Relaxed structures from a DFT study of a Si dangling bond (backed by one Ge, one O and one Si) near the interface of HfO2/SiO2 on Si0.5Ge0.5(001) strained to Si

They can include metastable forms and reference structures, such as a clean host or a free molecule. Learned potentials proposed many of the starting structures, and made any amorphous part.

A reaction's end (Ge40H5Hf33O130Si82, net moment 1 μB), relaxed in HSE06:
290
Lattice="10.8885 0 0 0 10.8885 0 1.0953 -0.3708 38.3968" pbc="T T T"
O 2.838 2.707 0.076
O 8.302 8.095 0.143
Si 4.021 3.821 0.151
Si 1.939 6.997 0.223
Si 9.457 9.23 0.156
Si 4.01 9.394 0.192
Si 1.583 1.695 0.256
Si 7.201 6.931 0.349
Si 7.481 1.775 0.417
Si 9.106 3.587 0.448
Si 2.824 0.049 1.488
Si 5.636 2.711 1.543
Si 0.194 8.062 1.456
Ge 5.579 8.198 1.524
Si 8.462 0.01 1.578
Si 3.007 5.446 1.575
Ge 0.059 2.756 1.679
Si 8.295 5.374 1.698
Si 4.24 1.342 2.9
Si 9.748 6.754 2.942
Ge 1.529 9.481 2.878
Ge 6.994 9.569 2.937
Ge 1.537 4.159 2.973
Ge 4.294 6.811 3.013
Ge 9.732 1.287 3.109
Ge 6.908 4.052 3.064
Si 5.566 -0.007 4.345
Si 2.902 2.706 4.303
Si 8.366 8.136 4.296
Si 8.343 2.707 4.434
Si 0.152 5.45 4.413
Si 2.909 8.195 4.369
Ge 5.612 5.457 4.5
Ge 0.246 10.804 4.459
Ge 6.962 1.321 5.759
Ge 1.599 1.379 5.806
Ge 4.171 4.059 5.794
Si 9.708 4.068 5.798
Ge 1.555 6.809 5.754
Ge 7.049 6.845 5.824
Si 4.26 9.525 5.777
Ge 9.658 9.47 5.786
Si 2.941 -0.009 7.2
Si 8.342 -0.005 7.184
Ge 5.605 2.711 7.193
Si 11.044 2.704 7.194
Si 8.38 5.421 7.205
Si 2.888 5.473 7.208
Ge 11.061 8.134 7.222
Si 5.601 8.171 7.196
Si 9.684 1.34 8.57
Ge 4.253 1.359 8.635
Ge 1.54 4.085 8.575
Ge 6.986 4.088 8.607
Si 4.263 6.793 8.584
Ge 1.556 9.535 8.605
Ge 7.008 9.514 8.587
Ge 9.684 6.781 8.65
Ge 5.669 0.007 10.047
Si 10.991 -0.037 9.969
Si 8.334 2.675 9.981
Si 2.935 2.791 10.008
Si 5.584 5.434 9.999
Si 2.939 8.154 9.981
Si 8.347 8.178 10.047
Ge 11.072 5.417 10.071
Ge 1.535 1.349 11.238
Ge 9.613 4.05 11.415
Ge 1.585 6.839 11.43
Ge 6.96 6.787 11.394
Ge 4.293 9.496 11.413
Si 9.677 9.526 11.447
Ge 7.027 1.373 11.509
Si 4.29 4.102 11.453
Si 2.917 0.073 12.656
Ge 11.038 2.619 12.719
Si 8.29 5.449 12.834
Si 2.972 5.501 12.828
Si 11.046 8.173 12.806
Si 8.331 -0.071 12.92
Si 5.612 2.735 12.885
Ge 5.664 8.156 12.922
Ge 1.546 4.064 14.012
Ge 1.608 9.591 14.038
Si 4.234 1.303 14.159
Si 9.684 6.808 14.163
Ge 9.734 1.267 14.262
Ge 6.951 4.106 14.324
Ge 4.2 6.869 14.386
Ge 7.029 9.504 14.481
Si 10.888 5.208 15.348
Si 2.632 2.505 15.382
Si 0.541 0.176 15.524
Si 8.688 2.957 15.509
Si 3.261 8.787 15.537
Si 5.053 10.432 15.513
Si 5.837 5.762 15.675
Si 8.264 7.818 15.782
O 1.557 1.391 15.891
O 9.802 4.094 15.915
O 7.057 6.766 16.06
H 0.749 5.853 16.444
O 3.076 3.297 16.719
O 8.166 2.195 16.841
H 5.303 0.022 16.901
O 11.219 10.263 16.926
O 2.505 8.69 17.005
O 5.122 5.424 17.082
O 8.961 8.053 17.243
Si 1.307 9.371 17.895
O 6.495 3.566 18.204
Si 2.603 3.365 18.276
O 10.066 5.905 18.313
Si 7.871 2.726 18.351
O 1.088 3.98 18.371
Si 5.329 4.647 18.482
Si 9.82 7.49 18.525
O 11.257 8.23 18.532
O 9.251 3.475 18.788
O 2.677 1.88 18.869
O 3.839 4.188 18.949
Si 10.529 4.488 18.982
O 1.988 10.258 19.048
O 7.454 1.519 19.303
O 5.958 5.57 19.638
Si 2.09 0.768 19.876
O 9.039 7.76 19.935
O 0.589 1.282 20.225
O 6.686 10.087 20.307
O 10.75 4.724 20.54
Si 7.55 0.555 20.593
O 9.152 0.288 20.743
O 2.97 0.616 21.203
Si 6.418 5.205 21.158
Si 10.406 1.051 21.391
O 7.858 4.537 21.394
Si 9.23 8.008 21.541
Hf 6.02 8.823 21.66
O 5.308 4.183 21.778
O 6.427 6.685 21.829
O 10.409 8.957 21.893
O 7.105 1.213 21.982
O 3.276 5.779 21.993
O 4.169 8.243 22.121
O 10.056 2.437 22.222
Hf 9.743 4.484 22.176
O 9.342 6.593 22.374
O 7.9 8.59 22.366
O 2.89 3.168 22.51
Si 3.915 4.397 22.536
O 1.585 7.723 22.47
O 11.043 0.291 22.666
Si 3.051 7.22 22.68
O 5.422 10.292 22.923
Hf 3.18 1.059 23.134
Hf 0.725 9.251 23.449
O 11.312 4.827 23.474
O 2.62 9.974 23.603
Hf 7.622 6.679 23.666
Hf 6.611 0.87 23.884
O 4.93 1.971 23.915
O 1.611 1.836 24.043
O 6.509 5.053 24.139
O 3.867 4.642 24.182
Hf 10.465 1.565 24.298
O 8.435 2.013 24.329
O 8.891 4.894 24.262
O 3.396 7.261 24.349
O 5.914 7.659 24.344
Hf 1.874 3.851 24.514
Hf 4.464 9.238 24.485
O 11.495 7.848 24.979
Hf 10.46 6.051 25.076
O 8.773 7.467 25.118
O 10.669 10.628 25.053
O 6.25 10.181 25.24
Hf 7.522 3.638 25.341
Hf 5.079 5.956 25.31
O 3.742 0.352 25.382
O 11.041 3.096 25.586
O 1.42 5.511 25.779
O 6.609 1.708 25.862
Hf 4.574 2.216 26.054
O 2.75 3.028 26.219
O 5.612 4.039 26.236
Hf 2.19 7.343 26.341
O 3.743 8.802 26.366
O 6.736 6.289 26.641
O 3.795 6.064 26.823
O 9.833 6.02 26.944
O 8.639 9.787 26.852
Hf 6.85 -0.245 27.115
Hf 8.337 7.601 27.13
Hf 10.556 10.458 27.115
O 1.493 0.798 27.171
O 8.016 3.782 27.227
O 1.31 9.144 27.194
O 9.958 1.488 27.346
Hf 3.044 10.491 27.261
Hf 0.976 2.736 27.512
O 4.724 0.907 27.668
O 6.553 8.819 27.903
Hf 6.544 4.944 28.227
O 1.981 6.93 28.38
O 9.999 7.949 28.366
O 7.299 1.161 28.504
O 10.414 3.942 28.53
O 2.282 3.817 28.647
Hf 8.903 2.524 28.694
O 4.95 3.687 28.77
Hf 3.414 5.498 28.815
O 8.061 6.188 28.869
Hf 9.996 5.88 29.103
O 5.261 6.414 29.174
O 2.811 9.729 29.208
O 10.65 10.362 29.168
Hf 0.858 8.538 29.303
Hf 5.63 1.894 29.532
O 0.954 1.907 29.645
O 7.334 3.491 29.731
Hf 5.83 8.347 29.762
O 5.459 10.498 29.946
O 3.767 1.526 30.221
O 11.138 6.951 30.436
Hf 2.39 3 30.546
O 9.295 1.893 30.581
O 2.945 5.147 30.69
O 7.475 8.221 30.683
Hf 10.93 0.523 30.893
Hf 3.669 10.376 30.86
O 9.58 4.678 31.099
O 0.896 9.412 31.179
O 4.521 8.535 31.286
O 5.906 2.468 31.567
Hf 7.974 3.245 31.722
O 1.92 0.965 31.9
O 1.118 3.753 31.973
Si 10.641 4.542 32.304
Si 7.83 8.406 32.251
O 3.584 3.449 32.357
O 7.095 4.889 32.436
O 9.286 7.852 32.514
Hf 11.294 7.909 32.488
O 9.976 0.174 32.626
O 2.432 7.29 32.626
O 7.601 9.962 32.593
Si 4.848 2.588 32.81
Hf 2.61 5.31 32.772
O 3.053 9.85 32.9
O 7.875 1.724 32.977
O 11.283 5.855 32.962
O 4.224 1.118 33.141
O 6.647 7.564 33.052
Si 8.49 0.263 33.239
Si 2.71 0.485 33.265
O 4.792 6.02 33.324
O 9.844 3.602 33.41
Si 6.433 5.956 33.416
Hf 4.229 8.108 33.446
O 5.447 3.262 34.173
O 11.218 8.728 34.31
H 5.143 9.462 34.354
O 1.925 0.791 34.611
O 2.435 5.144 34.743
O 7.226 5.821 34.847
O 8.336 0.065 34.865
Si 10.029 3.431 35.055
O 3.4 7.56 35.197
O 11.536 2.872 35.459
O 8.838 2.504 35.606
O 9.676 4.898 35.626
O 9.277 7.455 35.627
O 3.52 2.485 35.699
Si 5.14 2.75 35.689
Si 2.432 6.396 35.75
Si 10.782 8.106 35.707
Si 1.981 1.931 35.753
Si 8.521 6.037 35.792
Si 7.857 1.231 35.857
O 6.25 1.56 35.862
O 11.82 6.932 36.094
O 5.448 3.747 36.965
O 10.838 9.173 36.983
O 1.891 1.211 37.219
O 2.84 5.818 37.241
O 7.91 5.934 37.308
H 5.698 9.564 37.343
O 8.176 0.762 37.375
H 10.688 3.659 37.53
O 3.98 7.896 38.249
